Relaxed structures: amorphous Ga27As7Se66

A learned potential made each cell by melting and quenching, and DFT then relaxed it at 0 K.

A cell of the glass, with its volume free (7 As, 27 Ga and 66 Se atoms), relaxed in r2SCAN+rVV10:
100
Lattice="14.212 0 0 0 14.212 0 0 0 14.212" pbc="T T T"
Se 1.096 5.073 0.122
As 10.407 11.626 0.07
Se 13.326 3.859 0.677
Ga 1.877 10.204 0.747
Se 3.835 11.544 0.724
Ga 2.254 0.831 0.962
Se 11.405 13.606 1.014
Ga 11.639 5.751 1.098
Se 12.865 7.818 1.311
Se 10.103 2.625 1.495
Se 14.201 11.397 1.581
Se 7.238 11.972 1.632
Se 6.661 1.484 1.797
Ga 0.621 6.501 1.979
Se 7.774 7.895 2.068
Se 10.641 10.265 2.098
Se 2.375 8.113 2.204
Se 3.077 13.145 2.304
Se 5.422 7.705 2.387
Se 2.75 2.366 2.71
As 8.838 4.291 2.694
Ga 8.28 10.216 2.794
Ga 4.6 0.905 2.863
Ga 11.186 12.46 3.1
Ga 7.346 13.853 3.103
Se 10.583 6.041 3.279
As 10.348 1.649 3.712
As 13.892 10.278 3.717
Se 4.997 9.605 3.76
Se 0.338 5.212 3.948
Se 12.64 1.562 4.082
Se 9.453 13.689 4.416
Ga 2.686 8.848 4.479
Se 8.794 3.094 4.789
Se 12.67 12.009 4.849
Ga 12.463 5.697 4.892
Se 5.582 13.999 4.883
Se 1.617 10.855 4.997
Se 8.605 10.189 5.144
Se 5.06 3.874 5.221
Ga 6.449 9.461 5.721
Se 1.348 2.62 6.125
Se 12.677 7.927 6.077
Ga 5.735 1.837 6.22
Se 2.705 7.275 6.318
Ga 13.219 2.311 6.375
Se 11.603 4.158 6.506
Ga 5.818 5.037 7.124
Se 4.854 10.832 7.076
Se 1.272 13.286 7.089
Se 6.387 7.491 7.183
Se 7.885 13.001 7.396
Se 7.78 1.979 7.544
Ga 0.546 7.527 7.569
Se 7.97 4.317 7.833
Ga 4.25 8.518 7.807
Se 4.167 0.939 7.99
Se 11.26 7.612 7.989
As 1.579 1.251 8.071
As 13.423 13.026 8.231
Se 12.844 1.206 8.473
Ga 12.24 5.331 8.563
Se 0.367 5.457 8.695
Se 0.376 9.548 8.792
Ga 6.417 11.726 8.801
Se 9.676 13.156 8.869
Se 4.17 5.068 8.962
Ga 4.22 2.707 9.587
Ga 12.606 8.823 9.841
Se 7.674 9.928 9.756
Se 10.596 4.44 9.989
Se 3.672 8.543 10.067
Se 8.934 0.667 10.361
Se 14.148 12.671 10.538
Se 2.269 12.92 10.593
Se 5.665 13.219 10.602
Ga 5.904 8.432 10.708
Se 7.427 6.573 10.876
Se 11.348 10.657 10.869
Se 2.256 2.804 11.047
Se 6.127 2.756 11.095
Ga 5.556 5.132 11.072
Se 13.048 7.075 11.539
Ga 11.452 5.228 12.006
Ga 2.144 0.55 12.085
Ga 7.673 10.396 12.145
Se 9.027 13.992 12.435
Se 6.814 12.682 12.558
Ga 4.171 3.017 12.666
Se 12.665 3.285 12.707
Se 1.589 9.095 12.907
Se 9.36 8.905 12.957
Se 12.504 10.882 12.98
Se 5.776 9.152 13.108
Se 4.428 5.312 13.194
Ga 13.57 8.568 13.325
Se 4.154 0.795 13.532
As 7.567 7.421 13.562
Se 0.434 0.495 13.739
Se 9.833 5.486 13.799

A cell of the glass, with its volume free (7 As, 27 Ga and 66 Se atoms), relaxed in r2SCAN+rVV10:
100
Lattice="14.0095 0 0 0 14.0095 0 0 0 14.0095" pbc="T T T"
Ga 10.138 6.808 0.073
Se 4.09 0.59 0.163
Ga 4.075 5.626 0.287
Se 12.8 12.257 0.293
Ga 0.46 13.978 0.304
Se 11.835 8.466 0.398
Ga 11.243 0.266 0.7
Se 1.3 10.25 0.735
Se 1.967 6.348 1.105
Se 7.055 10.084 1.324
As 6.53 7.704 1.544
Se 10.358 9.961 1.479
Se 3.457 9.766 1.597
Se 5.615 4.571 1.796
Se 8.563 6.517 1.828
Se 9.274 13.459 1.779
Se 10.246 2.928 2.139
Se 13.074 1.139 2.195
Se 2.116 2.997 2.156
Ga 3.402 0.896 2.551
As 8.304 1.496 2.674
Ga 2.722 7.798 2.804
Se 12.838 5.13 2.962
As 4.073 3.911 3.442
As 5.782 10.265 3.368
Se 13.72 10.389 3.414
Se 2.181 13.078 3.395
Ga 11.344 9.894 3.651
Se 6.265 12.509 3.813
Se 5.185 1.791 3.85
As 10.696 4.545 3.873
Se 12.468 13.652 4.002
Se 0.856 8.558 4.348
Ga 13.191 6.791 4.648
Se 3.67 6.831 4.793
Se 7.441 8.946 4.893
Se 8.508 1.174 5.023
Se 11.053 7.815 4.983
Se 10.352 11.356 5.277
Ga 10.833 0.772 5.358
Ga 1.992 0.19 5.45
Se 1.869 2.583 5.464
Se 3.413 10.631 5.676
Se 11.451 3.18 5.833
Se 6.709 5.158 5.82
Ga 5.792 7.348 5.752
Ga 5.074 12.307 5.912
Ga 13.823 3.343 6.204
Se 0.498 5.688 6.404
Se 4.135 0.332 6.755
Ga 11.082 9.575 6.753
Se 8.78 5.606 6.888
Ga 7.504 9.767 7.21
Se 13.429 9.901 7.367
Se 0.603 13.667 7.394
Se 6.965 12.108 7.474
Se 10.895 0.687 7.829
Ga 3.64 9.747 7.827
Se 3.603 4.335 8.08
Se 5.634 8.36 8.089
Se 6.899 2.32 8.331
Se 10.623 12.377 8.272
Se 1.775 8.206 8.397
Se 9.445 9.237 8.451
Ga 13.17 11.928 8.502
Ga 13.486 5.417 8.605
Se 11.626 6.807 8.647
Ga 2.71 13.581 8.591
Se 13.536 2.937 8.661
Ga 8.243 4.268 8.773
Ga 1.827 3.129 9.355
Se 3.088 6.489 9.432
Se 3.519 11.483 9.634
Ga 5.913 11.924 9.684
As 5.323 3.287 9.794
Se 6.449 5.521 9.972
Se 10.18 3.667 10.139
Se 2.943 1.265 10.311
Se 1.179 5.473 10.487
Se 13.913 12.776 10.568
Ga 10.887 5.923 10.688
Se 10.373 12.307 10.809
Se 6.968 10.2 11.006
Se 6.684 13.756 11.051
Se 11.073 10.203 11.552
Se 9.108 7.13 11.88
As 7.986 12.057 12.022
Ga 13.22 11.159 12.14
Se 12.727 5.712 12.231
Ga 7.267 5.546 12.278
Se 10.959 1.085 12.504
Ga 9.749 3.107 12.504
Se 3.739 4.145 12.461
Se 1.059 9.557 12.513
Se 0.368 2.006 13.107
Se 7.513 3.381 13.166
Se 5.711 7.238 13.266
Ga 2.561 2.587 13.778
Se 11.329 4.629 13.827
Se 2.561 12.854 13.766

A cell of the glass, with its volume free (7 As, 27 Ga and 66 Se atoms), relaxed in r2SCAN+rVV10:
100
Lattice="14.0814 0 0 0 14.0814 0 0 0 14.0814" pbc="T T T"
Se 0.399 5.07 0.342
Se 10.758 5.212 0.48
Se 0.823 13.704 0.474
Se 2.337 1.374 0.564
Se 8.25 2.155 0.587
Se 9.006 8.286 0.619
Ga 2.418 11.91 0.627
Se 8.37 11.983 0.839
Ga 10.972 9.573 1.032
Ga 9.418 0.058 1.248
Se 12.657 2.172 1.571
Se 4.535 12.355 1.681
Se 12.664 7.942 1.814
As 12.759 4.533 1.942
Ga 9.283 3.857 1.989
Se 1.644 4.115 2.106
Ga 3.858 0.566 2.237
Se 1.151 10.524 2.17
Se 7.409 5.495 2.292
Se 5.444 2.289 2.369
Se 4.196 7.194 2.483
Ga 8.691 7.627 2.825
Se 10.997 10.776 3.133
Ga 2.613 8.901 3.228
Se 10.011 13.949 3.486
Ga 11.392 1.768 3.564
Ga 2.552 5.75 3.628
As 12.176 8.903 3.935
Se 10.221 3.749 4.132
Se 7.147 8.993 4.153
Se 2.589 0.037 4.274
Ga 1.793 11.779 4.259
Ga 5.013 3.127 4.526
Se 6.803 5.058 4.558
Ga 5.552 7.2 4.565
Se 1.147 7.488 4.594
Se 10.293 7.268 4.654
Se 3.675 10.326 4.866
Se 6.53 12.699 4.979
Se 2.994 4.118 5.238
Se 13.015 1.064 5.461
Se 14.005 11.519 5.632
Ga 4.501 13.819 5.813
Ga 8.725 8.568 6.039
Ga 2.738 8.512 6.301
Se 5.64 1.759 6.38
Se 11.543 13.67 6.591
Se 4.719 7.311 6.724
Se 9.218 10.943 6.75
As 6.786 11.405 6.909
Se 9.609 0.907 6.97
Se 13.378 4.7 7.005
Ga 13.689 2.369 7.433
Se 2.009 1.953 7.606
Ga 1.227 11.391 7.63
Se 12.042 7.721 7.75
Se 3.553 12.542 7.692
Se 7.987 7.494 7.996
Se 1.647 9.133 8.256
Se 6.285 4.224 8.662
Se 12.026 9.822 8.715
Se 6.88 13.086 8.725
Se 10.247 4.376 8.944
Ga 10.093 6.742 8.873
Ga 2.158 14.056 9.062
Ga 9.123 0.112 9.164
Se 13.757 5.374 9.205
Ga 9.778 10.657 9.191
Ga 2.968 3.427 9.306
Se 2.965 5.789 9.262
Se 0.315 12.658 9.409
Se 12.654 1.693 9.496
Se 5.102 2.446 9.788
As 5.245 6.206 9.877
Se 4.763 9.734 9.908
Se 10.796 12.723 10.043
Ga 8.267 4.048 10.176
Ga 6.373 11.419 10.505
As 13.461 3.445 10.762
Se 8.254 1.663 10.903
Se 13.939 8.733 11.027
Se 8.322 10.029 10.982
Se 10.351 7.588 11.188
Se 3.021 0.693 11.251
Se 1.893 2.803 11.398
Se 12.502 7.031 11.821
Se 5.344 5.226 12.06
Se 7.693 5.462 12.067
Se 5.748 13.117 12.057
Ga 4.224 9.326 12.189
Se 10.927 4.072 12.492
Se 2.265 10.94 12.474
As 9.716 12.093 12.533
Se 2.835 7.406 12.714
Ga 9.779 1.979 12.784
Se 11.618 10.74 13.099
As 1.044 8.92 13.163
Se 11.063 0.063 13.445
Se 5.86 9.436 13.864
Ga 6.144 11.783 13.946

A cell of the glass, with its volume free (7 As, 27 Ga and 66 Se atoms), relaxed in r2SCAN+rVV10:
100
Lattice="14.1694 0 0 0 14.1694 0 0 0 14.1694" pbc="T T T"
As 13.777 11.57 0.071
Se 0.615 9.423 0.271
Se 12.251 0.644 0.454
Se 1.596 2.733 0.561
Se 5.955 1.335 0.676
Se 3.812 11.986 0.672
Se 6.206 8.349 0.93
As 7.742 11.697 1.077
Se 12.222 5.015 1.232
Se 3.865 8.24 1.177
Se 7.748 4.947 1.948
Ga 4.91 13.583 1.948
Se 9.76 10.831 2.217
Se 13.189 11.878 2.513
Ga 0.08 9.551 2.594
Ga 5.075 2.528 2.738
Se 1.274 6.254 2.705
Se 0.854 13.35 2.843
Se 6.855 12.744 3.033
Ga 11.943 3.408 3.146
Se 4.382 4.765 3.074
Se 3.287 0.972 3.153
Ga 13.136 6.381 3.208
Se 12.236 8.554 3.257
Se 10.054 2.045 3.486
As 6.495 6.138 3.597
Se 13.889 2.241 3.79
Ga 8.388 3.651 3.849
Se 2.198 9.742 3.857
Se 6.728 1.737 4.366
Se 9.502 11.221 4.514
Ga 1.907 12.066 4.537
Ga 2.48 5.457 4.57
Se 11.895 5.216 4.951
Se 6.305 9.465 5.093
Se 8.622 9.184 5.303
Se 4.181 12.573 5.343
Se 7.673 5.258 5.493
Ga 3.652 0.792 5.599
Ga 13.446 3.491 5.727
Se 3.846 7.084 5.741
Se 12.477 11.439 5.722
Se 5.37 2.336 6.204
Ga 1.554 9.419 6.205
Se 14.001 7.852 6.347
Se 1.544 4.213 6.427
Se 0.559 11.696 6.576
Se 1.838 0.87 7.121
Se 11.538 13.06 7.131
Ga 5.64 9.357 7.392
Ga 0.876 6.23 7.64
Se 12.474 2.406 7.68
As 4.536 5.859 7.678
Ga 3.978 12.116 7.721
As 10.327 3.42 7.777
Se 3.25 9.816 7.92
Se 9.035 1.317 8.114
Se 6.336 11.588 8.33
Se 11.451 8.597 8.426
Se 9.967 11.89 8.449
Se 6.268 7.31 8.462
Se 9.317 7.61 8.69
Se 2.901 13.84 8.893
Se 2.679 6.814 9.127
Se 13.585 5.474 9.436
Se 13.339 11.259 9.646
As 11.119 10.502 10.035
Se 10.422 4.123 10.131
Se 6.392 3.761 10.207
Ga 12.891 7.671 10.272
Se 8.802 0.775 10.366
Se 2.442 3.085 10.623
Ga 1.54 5.237 10.667
Se 0.285 9.45 10.714
Ga 9.712 6.545 10.8
As 6.196 12.052 10.806
Se 3.901 11.568 11.134
Se 11.027 0.323 11.196
Ga 8.457 3.182 11.198
Se 4.606 7.531 11.574
Se 7.636 10.301 11.603
Ga 5.989 5.463 11.789
Se 1.159 13.801 11.998
Se 13.248 3.125 12.116
Se 11.518 7.239 12.13
Se 8.045 6.5 12.596
Ga 6.522 8.509 12.721
Se 4.73 1.122 12.783
Ga 3.177 3.053 12.849
Se 1.141 6.309 12.86
Ga 3.291 13.192 12.901
Ga 11.208 2.143 12.963
Ga 0.152 1.244 13.358
Se 11.614 10.938 13.364
Ga 10.778 13.136 13.415
Se 9.141 3.121 13.463
Ga 3.485 6.696 13.605
Se 4.774 4.626 13.78
Ga 14.131 4.429 14.027
Se 8.609 13.694 14.085

A cell of the glass, with its volume free (7 As, 27 Ga and 66 Se atoms), relaxed in r2SCAN+rVV10:
100
Lattice="13.9634 0 0 0 13.9634 0 0 0 13.9634" pbc="T T T"
Ga 9.376 7.187 0.131
Se 9.048 4.585 0.263
Se 13.1 2.326 0.496
Se 2.366 4.07 0.496
Se 6.499 12.237 0.579
Se 5.417 2.261 0.721
Se 12.526 12.193 0.804
Ga 4.87 8.003 0.875
As 12.355 5.593 1.053
Se 2.41 7.942 1.086
Se 3.225 12.427 1.211
Se 9.664 0.904 1.33
Se 5.758 5.806 1.321
Se 11.376 7.753 1.289
Se 13.816 10.26 1.302
Se 8.041 8.656 1.518
Se 0.911 1.279 1.658
Se 10.498 4.259 2.113
Ga 1.864 5.761 2.134
Se 5.519 9.517 2.647
Ga 13.473 13.588 2.644
Se 3.506 10.834 3.022
Se 13.653 5.671 3.053
Se 9.066 11.466 3.259
Se 7.326 3.106 3.43
Ga 9.842 13.724 3.395
Se 5.752 13.863 3.393
Se 0.893 11.98 3.843
Se 8.902 6.39 3.934
Se 3.294 5.115 4.066
Se 11.973 0.322 4.336
Se 1.572 8.626 4.596
Ga 7.434 12.324 4.689
Ga 4.37 12.504 4.917
As 6.521 1.548 5.02
As 2.516 2.911 5.055
Ga 8.551 4.286 5.124
Se 11.928 10.338 5.08
Se 8.33 8 5.498
Se 8.595 0.367 5.567
Ga 2.869 6.959 5.643
Se 10.696 3.495 5.739
As 13.399 12.114 5.696
Se 0.144 3.112 5.762
Se 2.747 13.788 6.125
Se 5.02 7.9 6.18
Se 5.949 11.266 6.171
Se 12.332 6.999 6.378
Ga 0.27 8.404 6.593
Se 10.346 11.114 6.672
Se 6.893 4.673 6.911
Se 3.509 3.503 7.115
Ga 13.73 5.226 7.121
Se 0.755 10.746 7.435
Ga 8.167 6.655 7.469
Ga 3.86 1.206 7.745
Se 1.675 6.606 7.771
Se 12.358 0.005 7.934
Ga 13.877 1.85 7.976
Ga 10.63 3.841 8.075
As 4.823 7.272 8.521
As 10.366 9.885 8.738
Se 5.953 1.035 8.781
Se 10.056 6.068 8.84
Ga 7.091 3.149 8.895
Se 3.751 9.346 8.946
Se 9.296 2.059 8.988
Se 12.91 3.864 9.038
Se 7.078 8.039 9.128
Ga 13.537 12.201 9.054
Se 8.713 11.543 9.284
Se 1.863 1.309 9.443
Se 12.122 10.712 10.353
Se 1.456 13.076 10.357
Ga 8.245 6.199 10.554
Se 5.084 12.218 10.616
Se 2.808 4.509 10.675
Se 6.729 4.434 10.888
Ga 10.194 12.249 11.022
Ga 4.302 10.092 11.198
Ga 9.632 1.925 11.417
Se 11.355 0.283 11.527
Se 3.8 6.435 11.6
Se 9.429 7.786 11.837
Se 7.846 0.351 11.922
Se 1.966 9.93 11.915
Se 13.896 2.41 12.267
Ga 1.083 4.49 12.339
Se 13.83 6.531 12.328
Se 10.424 4.034 12.356
Ga 1.925 7.598 12.642
Se 5.784 8.751 12.608
Ga 5.616 13.388 12.567
Se 0.017 12.895 12.774
Se 4.004 1.06 13.25
Se 9.68 11.13 13.159
As 4.7 4.421 13.647
Ga 7.489 10.164 13.698
Ga 1.517 11.325 13.85
Ga 8.674 13.238 13.951

A cell of the glass, with its volume free (7 As, 27 Ga and 66 Se atoms), relaxed in r2SCAN+rVV10:
100
Lattice="14.0245 0 0 0 14.0245 0 0 0 14.0245" pbc="T T T"
Ga 12.271 8.035 0.044
Ga 1.859 6.312 0.122
Ga 6.539 3.419 0.163
Se 11.298 5.891 0.469
Se 3.696 13.469 1
Se 10.808 9.523 1.103
Se 1.801 0.837 1.3
Ga 6.929 9.679 1.272
Se 0.177 11.125 1.322
Se 6.717 12.068 1.286
Se 7.475 1.672 1.503
Se 6.572 5.57 1.455
Se 0.127 7.406 1.572
Ga 3.235 2.694 1.728
Se 4.738 8.771 1.693
Se 9.672 12.866 1.69
Se 9.286 3.112 1.86
Se 11.811 13.971 2.031
Se 2.474 5.016 2.09
Se 1.444 9.052 2.729
Se 8.192 4.771 3.098
Ga 4.801 5.06 3.084
Se 8.385 8.997 3.172
Ga 12.996 12.21 3.169
Ga 5.861 12.11 3.526
Se 4.643 2.764 3.639
Ga 9.502 11.197 3.618
Se 4.609 9.902 3.762
Se 12.25 5.529 4.233
Se 3.923 13.067 4.488
Se 0.538 13.516 4.47
Se 11.117 0.971 4.566
Se 12.174 8.002 4.612
Ga 6.51 8.735 4.74
Se 11.618 10.984 4.747
Se 7.879 12.658 4.822
Ga 0.578 8.374 4.87
Se 5.619 6.466 4.951
Se 0.663 2.773 5.253
As 10.187 4.738 5.49
Se 1.781 6.412 5.583
As 13.213 0.903 5.846
Ga 13.874 4.863 6.014
Se 6.336 1.287 6.352
Se 9.433 6.773 6.421
Se 1.182 10.229 6.424
Se 9.754 1.67 6.471
Ga 4.501 13.755 6.662
Se 7.094 9.381 6.944
Ga 11.636 7.486 7.07
Se 3.406 9.618 7.084
Ga 7.672 11.694 7.052
As 5.175 3.093 7.281
Se 11.157 3.54 7.368
As 6.12 6.438 7.643
Se 2.296 13.965 7.63
Se 7.187 4.308 7.748
Ga 2.698 7.378 7.664
Se 12.88 5.657 8.017
Se 9.681 11.972 8.205
Se 11.779 9.423 8.373
Se 5.684 12.412 8.407
Ga 10.08 0.22 8.507
Se 4.076 5.707 8.628
Ga 0.081 9.6 8.576
Se 12.24 0.644 9.373
Ga 2.564 1.408 9.443
Se 8.333 1.613 9.482
Se 0.933 3.148 9.633
Se 1.28 7.755 9.607
Ga 6.297 0.348 9.674
Se 4.811 2.316 9.678
Se 0.201 11.749 9.806
Se 8.696 8.246 10.009
Se 5.14 9.135 9.986
Se 6.614 7.258 10.255
As 2.593 11.996 10.298
Se 11.009 4.205 10.826
Ga 3.125 8.471 11.191
Ga 11.573 1.921 11.253
Se 2.324 0.077 11.553
Se 12.862 8.569 11.847
Se 9.548 11.326 11.878
Ga 8.242 1.673 11.968
As 1.258 3.241 11.984
Ga 13.951 10.646 12.06
Se 6.479 13.837 12.073
Se 7.712 3.949 12.237
Se 0.498 5.542 12.216
As 9.33 8.974 12.342
Se 2.426 10.567 12.352
Ga 12.248 4.611 12.782
Se 10.207 0.756 12.858
Ga 4.396 0.552 13.044
Se 3.775 7.027 12.963
Se 13.277 2.324 13.083
Se 7.14 8.656 13.174
Se 4.257 2.948 13.493
Se 13.109 12.414 13.504
Ga 10.803 11.529 13.859
